Relaxed structures: amorphous Sb38As22Te40

A learned potential made each cell by melting and quenching, and DFT then relaxed it at 0 K.

A cell of the glass, with its volume free (22 As, 38 Sb and 40 Te atoms), relaxed in r2SCAN+rVV10:
100
Lattice="14.7615 0 0 0 14.7615 0 0 0 14.7615" pbc="T T T"
Sb 10.985 0.005 0.519
As 1.7 8.533 0.529
Sb 10.196 4.56 0.645
Sb 1.289 2.744 0.778
Sb 14.34 5.161 0.959
Sb 4.1 12.301 1.139
Sb 12.266 10.329 1.359
As 8.123 13.073 1.389
Sb 0.037 13.513 1.356
As 4.574 5.75 1.54
As 10.908 7.032 1.478
Te 5.535 9.688 2.229
As 8.301 0.599 2.349
Te 7.679 4.657 2.317
Sb 8.43 7.798 2.286
Sb 3.165 7.773 2.685
Te 12.34 12.893 2.666
Te 5.713 1.202 2.816
As 0.112 1.34 2.754
Sb 3.135 3.834 2.804
Te 11.215 2.648 2.952
Te 9.828 10.194 3.195
Sb 13.831 8.95 3.547
Te 1.132 5.665 3.592
Te 1.201 11.525 3.699
Sb 4.682 13.518 3.73
Te 12.079 6.604 3.773
Sb 7.284 12.188 3.794
As 9.265 14.011 4.16
As 1.986 0.764 4.264
Sb 13.547 2.912 4.542
Sb 8.649 3.357 4.639
As 8.073 7.351 4.986
Sb 5.438 7.222 5.353
As 12.735 10.46 5.548
Sb 0.813 13.52 5.646
Te 5.864 3.941 5.739
Te 4.966 10.067 5.693
Te 13.066 0.328 5.756
Sb 8.694 9.773 5.929
Sb 1.517 8.722 6.055
Te 1.669 2.498 6.25
Sb 9.932 5.473 6.329
As 9.084 0.326 6.387
Sb 4.373 0.947 6.912
Te 14.682 6.516 7.003
Te 11.208 8.901 6.994
Te 6.778 14.07 6.987
Te 11.503 3.147 7.227
As 14.6 10.513 7.212
Sb 10.377 12.755 7.261
As 7.043 3.015 7.929
Te 2.988 4.923 8.101
Sb 3.417 9.545 8.129
Sb 14.635 1.158 8.258
Te 3.15 13.536 8.261
Sb 5.182 7.209 8.378
Te 8.142 5.239 8.674
Te 7.581 8.78 8.827
Sb 6.382 11.357 8.766
Te 12.623 13.281 8.848
Sb 13.778 8.512 8.91
Sb 13.541 3.875 9.016
Sb 4.69 2.821 9.309
Te 9.615 1.254 9.647
Te 9.003 12.125 9.649
Te 11.241 6.213 10.065
Te 0.966 11.809 10.449
Te 1.794 1.636 10.599
Sb 2.064 5.961 10.551
Te 1.339 9.03 10.635
Te 12.044 10.183 11.125
Sb 3.52 13.308 11.138
Sb 9.771 3.675 11.239
Te 5.768 0.622 11.275
Sb 4.774 6.739 11.395
Te 5.46 11.253 11.443
As 5.543 4.191 11.536
Te 12.55 2.78 11.619
Sb 8.502 14.487 11.724
As 13.102 6.596 11.913
As 1.58 3.755 12.077
Sb 9.469 8.082 12.156
Sb 13.171 12.636 12.238
As 3.802 3.508 13.166
As 11.962 8.46 13.164
As 12.633 4.74 13.497
Te 8.329 5.825 13.468
Te 3.431 9.541 13.513
Te 10.589 12.567 13.526
Te 9.101 1.876 13.667
As 1.231 6.479 14.046
Te 8.179 10.01 13.972
As 3.612 5.816 14.05
Te 13.531 0.633 14.176
Te 14.572 11.156 14.295
Sb 5.52 0.944 14.48
Sb 5.947 8.378 14.515
As 6.291 13.101 14.528
Te 2.864 14.704 14.602

A cell of the glass, with its volume free (22 As, 38 Sb and 40 Te atoms), relaxed in r2SCAN+rVV10:
100
Lattice="14.8081 0 0 0 14.8081 0 0 0 14.8081" pbc="T T T"
As 2.245 8.299 0.237
Sb 9.821 0.866 0.544
Te 10.403 3.669 0.525
Te 14.021 3.3 0.698
Sb 7.618 4.172 0.666
Te 3.803 4.411 0.904
As 7.836 9.754 1.044
Sb 4.987 6.952 1.159
Te 11.615 11.745 1.193
Sb 2.201 1.04 1.418
Te 11.141 7.366 1.402
Sb 7.965 12.419 1.353
As 3.701 13.626 1.595
Te 14.418 14.63 1.741
As 13.423 8.65 1.751
Sb 14.491 11.739 2.125
As 0.091 6.765 2.444
As 1.602 8.761 2.547
Te 7.354 1.78 2.619
As 9.352 8.808 2.786
Sb 6.086 10.732 2.835
Te 7.144 5.918 2.895
Te 11.028 0.359 3.081
As 10.931 10.63 3.48
Sb 4.771 3.864 3.63
Te 2.534 12.368 3.568
Sb 3.96 8.035 3.676
Te 2.471 1.933 4.118
Sb 12.744 3.523 4.13
As 9.178 12.265 4.243
As 10.157 4.195 4.251
As 9.283 1.869 4.434
Sb 0.491 14.354 4.719
Te 2.896 5.704 4.797
Te 13.648 11.95 4.869
Te 5.925 14.115 4.937
Sb 12.439 7.572 4.956
As 7.677 10.461 5.066
Te 12.936 1.282 5.873
As 13.594 5.339 5.86
Sb 9.725 7.446 6.029
Sb 0.351 9.164 6.188
Sb 10.624 13.174 6.452
Sb 4.152 0.875 6.576
Te 6.066 3.169 6.584
As 9.771 4.822 6.627
Te 2.915 10.419 6.565
Sb 5.972 11.854 6.623
As 8.586 0.067 7.093
Te 5.978 7.853 7.201
Te 1.804 3.435 7.361
Te 1.52 14.146 7.435
As 11.861 7.729 7.621
As 12.002 5.19 7.734
Te 9.981 10.796 7.969
Sb 4.195 4.773 8.113
Te 0.889 6.992 8.055
Sb 13.888 10.654 8.349
Te 9.782 1.946 8.568
Sb 13.308 2.183 8.711
Sb 3.679 8.665 8.758
Sb 7.566 13.008 8.771
Te 5.084 14.467 9.246
Sb 1.613 11.796 9.256
Te 12.655 14.255 9.34
Sb 7.727 7.706 9.392
Sb 1.31 1.629 9.514
Sb 6.594 2.12 9.597
As 14.516 8.46 9.919
As 7.379 5.115 9.996
Te 5.132 10.763 10.129
As 4.295 3.296 10.379
Sb 10.428 12.038 10.524
Te 10.896 7.042 10.73
Sb 10.615 0.474 11.112
Sb 13.751 5.846 11.069
Te 1.694 9.451 11.332
Te 0.56 13.623 11.285
Te 3.961 6.785 11.548
Te 12.227 3.025 11.578
Te 1.224 3.966 11.654
Sb 6.186 8.639 11.718
As 5.657 4.804 11.786
Te 12.629 10.701 11.769
Sb 9.293 4.938 11.87
Sb 3.33 13.304 12.141
Te 8.66 10.594 12.151
Te 7.72 1.868 12.364
Te 3.499 1.19 12.965
Sb 10.762 8.799 13.015
Sb 14.363 1.885 13.064
As 13.422 6.813 13.565
Te 6.45 12.921 13.646
Te 8.089 6.692 13.713
Te 12.021 14.645 13.751
Sb 14.587 9.176 14.027
Sb 5.921 0.783 14.343
Te 3.952 10.168 14.419
Sb 2.198 12.355 14.596
Sb 0.702 5.566 14.767

A cell of the glass, with its volume free (22 As, 38 Sb and 40 Te atoms), relaxed in r2SCAN+rVV10:
100
Lattice="14.8361 0 0 0 14.8361 0 0 0 14.8361" pbc="T T T"
As 11.708 5.863 0.059
As 2.57 5.312 0.164
Sb 14.135 4.759 0.518
Te 0.214 11.785 0.623
Sb 11.005 11.781 0.607
Te 4.739 2.433 0.77
Sb 13.455 0.599 0.903
As 2.499 7.639 1.118
Sb 10.652 3.637 1.269
Sb 2.679 13.143 1.352
As 4.965 7.904 1.478
As 5.008 10.396 1.462
Te 1.394 0.873 1.744
Te 11.058 9.169 1.658
Sb 7.63 10.078 1.734
Te 5.526 14.25 1.653
As 8.33 6.57 2.112
As 13.089 2.916 2.23
Sb 8.725 12.702 2.185
As 14.184 6.59 2.49
Te 2.913 4.398 2.553
Sb 6.594 4.642 2.643
Te 12.973 13.699 3.066
Te 9.386 1.316 3.201
As 10.153 5.36 3.324
As 1.695 6.757 3.278
As 7.796 8.321 3.828
Te 13.871 9.593 3.762
As 5.31 8.088 3.937
Sb 1.849 9.786 3.946
Sb 6.471 0.09 4.256
As 5.989 12.224 4.301
Te 1.848 12.717 4.368
Sb 13.111 5.152 4.501
As 9.978 12.174 4.522
As 5.381 5.746 4.761
Sb 12.373 0.966 4.909
Te 4.419 1.988 4.914
Sb 8.633 3.726 4.87
Sb 9.874 14.64 5.64
Sb 1.375 0.633 5.674
Te 0.663 4.038 5.694
Sb 12.724 11.228 5.842
Te 7.876 11.486 6.001
Te 7.502 6.379 6.223
Sb 13.582 7.408 6.308
Sb 4.212 12.693 6.282
Te 11.223 8.92 6.505
Sb 1.825 8.813 6.666
Te 10.724 3.161 6.84
Te 4.418 9.917 7.079
Te 13.86 14.807 7.122
Te 0.367 11.167 7.451
Sb 4.638 1.642 7.733
Te 6.503 14.385 7.707
As 2.68 14.647 7.782
Sb 13.916 3.189 7.949
Te 3.04 5.59 8.212
Te 11.061 12.779 8.519
Te 7.15 4.033 8.556
Te 13.192 5.888 8.774
Sb 9.859 5.129 8.922
Sb 8.435 1.584 9.522
Te 8.303 9.894 9.484
Sb 1.551 2.878 9.62
Sb 13.529 11.87 9.883
Sb 5.694 9.221 10.031
Sb 1.293 8.218 10.114
Te 1.009 0.109 10.26
As 12.159 1.909 10.272
Sb 4.783 5.846 10.299
Te 4.954 11.952 10.425
Te 11.945 9.615 10.486
As 10.16 3.262 10.908
Sb 7.68 12.604 10.856
Sb 10.723 14.523 10.911
Te 1.418 10.906 11.13
Te 6.63 0.599 11.494
Te 9.598 7.053 11.5
Sb 13.651 7.651 11.583
Te 4.278 3.475 11.83
Te 0.313 3.892 11.962
Te 2.851 7.174 12.152
Sb 11.674 5.383 12.286
As 13.143 2.26 12.509
Te 12.851 13.192 12.512
As 14.643 0.294 12.657
Te 6.367 8.425 12.84
As 9.637 10.999 13.23
Te 3.485 13.798 13.406
Te 8.068 3.999 13.483
As 7.563 12.302 13.549
Sb 5.224 10.876 13.622
Sb 1.699 9.967 13.84
Te 10.368 0.421 13.937
Sb 2.554 1.583 13.906
Sb 7.709 1.271 14.093
Sb 5.338 4.868 14.157
Te 14.129 8.522 14.201
Sb 9.023 8.635 14.37

A cell of the glass, with its volume free (22 As, 38 Sb and 40 Te atoms), relaxed in r2SCAN+rVV10:
100
Lattice="14.7934 0 0 0 14.7934 0 0 0 14.7934" pbc="T T T"
Sb 1.41 11.691 0.208
Sb 4.218 6.209 0.274
As 5.183 10.347 0.339
Te 11.921 12.133 0.489
Sb 9.768 10.04 0.564
Sb 7.295 13.927 0.772
As 2.942 9.578 0.908
Te 13.056 3.399 0.951
Te 14.312 8.433 0.979
Sb 7.84 3.139 1.29
As 3.19 13.366 1.518
Sb 6.253 7.78 1.592
Sb 11.149 0.731 1.652
Sb 0.821 5.417 1.862
Sb 0.287 1.001 2.168
Sb 5.498 12.174 2.277
Te 9.451 13.254 2.502
As 3.117 6.622 2.721
As 11.688 7.008 2.682
Te 6.438 1.208 2.995
Te 7.024 5.307 3.049
Te 14.44 12.11 3.174
As 10.202 2.717 3.256
Sb 4.286 4.263 3.329
As 11.694 9.441 3.273
As 2.456 14.57 3.5
Te 1.409 3.289 3.641
As 12.911 0.348 3.71
Sb 14.318 9.351 3.743
Te 13.803 6.059 3.965
Te 7.916 9.836 4.23
Te 3.192 10.452 4.166
As 12.312 2.588 4.645
Te 9.924 6.505 4.557
Te 8.68 1.3 4.921
As 1.631 12.614 4.861
Sb 7.126 12.42 5.185
Te 11.183 12.455 5.542
Te 5.455 7.284 5.626
Sb 10.385 9.138 5.596
As 4.494 4.84 6.028
Sb 5.044 10.723 6.346
Te 2.982 1.797 6.533
Te 14.662 14.619 6.488
Sb 0.609 3.424 6.635
Te 2.158 5.84 6.695
Te 11.204 1.579 6.813
Sb 8.24 4.321 6.827
Te 14.529 10.27 7.187
Te 12.693 5.655 7.335
Sb 9.076 11.964 7.442
Te 6.574 0.075 7.623
Sb 7.577 7.081 7.594
Sb 13.042 12.666 7.798
Te 3.238 12.471 7.856
Sb 10.634 4.017 8.488
As 9.011 14.441 8.521
Sb 12.03 8.169 8.626
Sb 1.742 0.332 8.702
Sb 6.384 3.294 8.888
Te 6.683 10.113 9.115
Sb 3.19 8.436 9.475
Te 0.357 2.831 9.557
Te 5.889 6.081 9.63
Sb 1.093 10.49 9.712
Te 10.8 11.071 9.786
Sb 5.351 13.169 9.783
Sb 2.787 4.3 10.014
Te 9.863 6.899 10.045
As 1.34 6.588 10.05
Te 12.259 0.375 10.532
As 8.474 2.761 10.537
Te 14.358 13.258 10.647
As 8.225 13.693 10.731
Te 4.127 0.788 10.788
Te 13.845 8.746 10.895
Sb 8.743 9.567 11.012
Te 13.097 5.005 11.746
Sb 4.898 8.962 11.817
As 7.474 0.97 11.93
Sb 8.001 4.831 12.26
Sb 10.472 13.418 12.251
As 10.853 2.407 12.52
As 2.325 12.051 12.535
Sb 0.778 6.424 12.675
Sb 4.928 11.727 12.736
Sb 1.9 14.704 12.674
Te 2.444 4.054 12.802
Sb 13.46 2.203 13.143
Te 11.194 8.835 13.197
As 9.413 0.759 13.626
Te 8.196 11.651 13.56
As 3.003 8.161 13.673
Sb 13.569 10.359 13.774
Te 6.075 3.366 13.879
As 9.929 4.147 14.02
Sb 11.996 5.814 14.225
Te 14.174 14.313 14.45
Te 8.221 7.51 14.479
Te 3.977 0.427 14.669

A cell of the glass, with its volume free (22 As, 38 Sb and 40 Te atoms), relaxed in r2SCAN+rVV10:
100
Lattice="14.8343 0 0 0 14.8343 0 0 0 14.8343" pbc="T T T"
As 7.192 9.541 0.108
As 3.622 0.736 0.21
As 0.099 1.529 0.409
Sb 0.622 5.869 0.545
Sb 8.596 6.214 0.471
As 6.102 0.886 0.562
As 7.492 11.885 0.658
Sb 4.524 9.322 0.904
Te 10.679 2.743 1.386
Te 12.997 7.233 1.375
As 2.184 2.324 1.553
Te 14.749 12.438 1.635
Te 5.142 6.326 1.681
Te 1.704 8.851 1.695
Sb 3.561 13.285 1.694
As 6.592 2.92 1.873
Te 9.61 11.873 2.192
Sb 12.388 13.837 2.361
As 6.1 13.999 2.372
As 13.918 1.17 2.647
Te 10.046 7.35 2.758
Sb 8.676 1.688 3.156
As 4.659 2.541 3.407
Te 0.121 4.594 3.49
Sb 7.842 9.075 3.476
Sb 1.53 0.499 3.566
Te 4.842 10.468 3.577
Sb 12.482 3.199 3.656
As 6.818 5.437 3.724
Sb 3.269 6.112 3.797
As 13.956 7.553 3.846
Sb 0.596 11.256 4.18
As 5.813 0.575 4.433
Te 12.809 10.024 4.405
As 4.989 4.399 5.046
Te 8.871 3.636 5.197
As 12.351 6.116 5.153
As 7.026 7.295 5.331
Sb 4.506 8.259 5.338
Te 8.145 13.239 5.281
Te 4.092 13.593 5.279
Sb 9.32 10.642 5.484
Te 2.056 2.365 5.626
Te 11.112 0.111 5.885
Te 0.038 13.322 5.928
Te 1.451 7.365 6.483
Te 10.551 7.45 6.539
Sb 12.945 2.173 6.643
Sb 14.382 5.239 6.758
Sb 9.069 1.506 7.277
Te 13.604 10.198 7.271
Sb 2.947 0.281 7.384
Te 7.932 9.87 7.838
Sb 6.626 13.176 7.804
Te 5.603 1.18 7.938
Sb 10.954 12.266 8.186
Sb 2.941 10.6 8.318
Sb 10.958 3.463 8.407
As 11.917 8.516 8.518
Te 14.639 1.081 8.654
Te 2.576 4.046 8.792
Te 7.263 4.88 8.882
Te 4.545 8.282 8.859
Sb 2.124 6.789 9.189
Te 13.422 6.009 9.338
As 10.083 10.042 9.491
Te 8.878 13.812 9.499
Te 0.595 10.02 9.93
Sb 0.312 12.936 9.889
Te 4.427 12.214 10.11
Sb 14.582 3.374 10.322
Sb 9.584 5.779 10.313
As 2.679 0.927 10.635
Sb 12.354 13.063 10.602
Sb 4.688 2.676 10.809
Te 11.807 2.345 10.851
Sb 5.781 6.074 11.032
Sb 7.888 8.05 11.1
Te 12.349 10.486 11.719
Te 6.36 0.463 11.857
As 1.21 2.027 12.257
Sb 9.128 3.688 12.283
Sb 3.859 14.21 12.469
Te 11.763 6.915 12.59
Sb 6.145 10.232 12.563
Sb 2.287 10.832 12.726
Te 0.661 13.265 12.723
Te 0.693 7.155 12.786
Te 4.074 8.307 12.893
Te 3.032 3.681 13.073
Sb 8.827 12.365 13.188
Te 6.586 4.621 13.32
Sb 9.423 8.35 13.555
Te 9.485 0.147 14.082
As 10.696 4.95 14.142
Sb 0.169 9.51 14.245
Te 13.864 3.717 14.313
Sb 12.151 14.085 14.319
As 4.241 11.756 14.376
Sb 11.227 11.301 14.475

A cell of the glass, with its volume free (22 As, 38 Sb and 40 Te atoms), relaxed in r2SCAN+rVV10:
100
Lattice="14.8463 0 0 0 14.8463 0 0 0 14.8463" pbc="T T T"
Te 2.78 7.882 0.134
As 14.284 9.04 0.074
As 1.601 12.88 0.154
Sb 0.549 2.372 0.333
Te 3.541 2.623 0.435
Te 12.277 1.854 0.581
Sb 13.666 12.573 0.767
Te 7.557 8.503 1.249
Sb 7.505 4.83 1.284
Sb 0.392 6.788 1.332
Te 5.427 12.957 1.488
Te 11.834 5.874 1.598
Te 10.733 11.652 1.631
As 6.751 2.288 1.815
Sb 2.968 11.235 1.828
As 14.684 10.465 2.039
Sb 1.75 14.727 2.088
Te 4.996 5.86 2.727
Sb 7.048 11.013 2.847
Sb 12.414 3.417 2.948
Te 0.413 3.435 3.05
Te 13.916 14.27 3.018
As 8.616 2.48 3.496
Sb 4.76 3.095 3.455
Sb 9.496 14.76 3.542
As 13.018 9.336 3.591
Te 1.737 7.904 3.814
As 2.868 13.034 3.872
As 11.566 11.29 4.083
Sb 6.644 7.503 4.472
Te 5.01 9.883 4.482
Te 9.677 5.997 4.64
As 9.483 10.088 4.83
Te 7.408 13.463 4.96
As 0.744 12.77 5.105
Sb 0.042 6.028 5.194
Te 6.912 2.753 5.47
Te 11.326 0.117 5.639
Sb 14.748 9.737 5.661
As 0.684 0.236 6.026
Sb 11.092 8.331 6.071
Te 3.213 0.816 6.511
Te 2.032 4.56 6.548
As 9.019 11.879 6.51
As 5.822 5.97 6.594
Te 12.435 4.444 6.677
Sb 4.503 13.136 6.94
Sb 8.369 5.101 6.98
Te 12.556 11.087 7.219
As 14.252 7.655 7.277
Sb 10.352 2.152 7.508
Te 2.008 11.845 7.48
Te 3.415 8.652 7.679
Sb 14.474 2.782 7.812
Te 7.229 10.532 7.835
Te 7.901 0.657 8.313
Sb 14.768 13.823 8.343
As 5.666 7.522 8.482
Te 9.764 7.594 8.451
Sb 1.605 6.73 8.683
Sb 12.374 0.735 9.056
Sb 4.821 3.189 9.134
Sb 12.176 6.004 9.195
As 5.19 13.973 9.391
Sb 13.255 9.724 9.643
Sb 9.496 13.334 9.675
Sb 1.642 0.707 9.971
As 7.345 2.651 10.025
Te 10.49 3.991 10.196
Te 4.492 5.794 10.163
Te 14.765 4.128 10.298
Sb 6.921 12.114 10.353
Te 10.612 10.477 10.629
Sb 3.011 13.057 10.65
Te 14.415 11.779 11.133
Te 4.066 9.897 11.222
Sb 12.866 2.295 11.445
Te 0.411 7.605 11.434
As 3.96 2.365 11.585
Te 7.625 8.371 11.665
Te 10.146 0.1 11.914
Sb 8.137 4.989 12.042
As 6.344 1.928 12.193
Te 11.76 7.231 12.336
As 6.426 14.328 12.283
Te 0.143 0.446 12.374
Sb 1.592 9.67 12.882
Sb 11.672 11.702 12.913
Sb 3.656 4.564 13.223
As 9.289 7.069 13.259
Sb 3.928 13.911 13.291
Te 4.857 11.223 13.614
Te 8.766 11.51 13.559
Te 0.187 4.791 13.763
As 6.16 5.405 13.896
Sb 5.799 8.077 13.868
Sb 11.957 4.417 13.955
Te 9.179 3.219 14.087
Sb 8.387 14.225 14.077
Sb 11.59 9.282 14.655
